Relaxed crystal structures

BeO (F-43m), relaxed in r2SCAN+rVV10:
{"group": "F-43m", "cell": {"a": 3.791}, "sites": [["Be", "4a", 0, 0, 0], ["O", "4c", 0.25, 0.25, 0.25]]}

SrO (F-43m), relaxed in r2SCAN+rVV10:
{"group": "F-43m", "cell": {"a": 5.565}, "sites": [["Sr", "4a", 0, 0, 0], ["O", "4c", 0.25, 0.25, 0.25]]}

GeSi (R-3m), relaxed in r2SCAN+rVV10:
{"group": "R-3m", "cell": {"a": 3.915, "c": 19.155}, "sites": [["Si", "6c", 0, 0, 0.0612], ["Ge", "6c", 0, 0, 0.436]]}

GeSi (Pmma), relaxed in r2SCAN+rVV10:
{"group": "Pmma", "cell": {"a": 3.912, "b": 3.917, "c": 5.533}, "sites": [["Si", "2e", 0.25, 0, 0.1201], ["Ge", "2f", 0.25, 0.5, 0.3695]]}
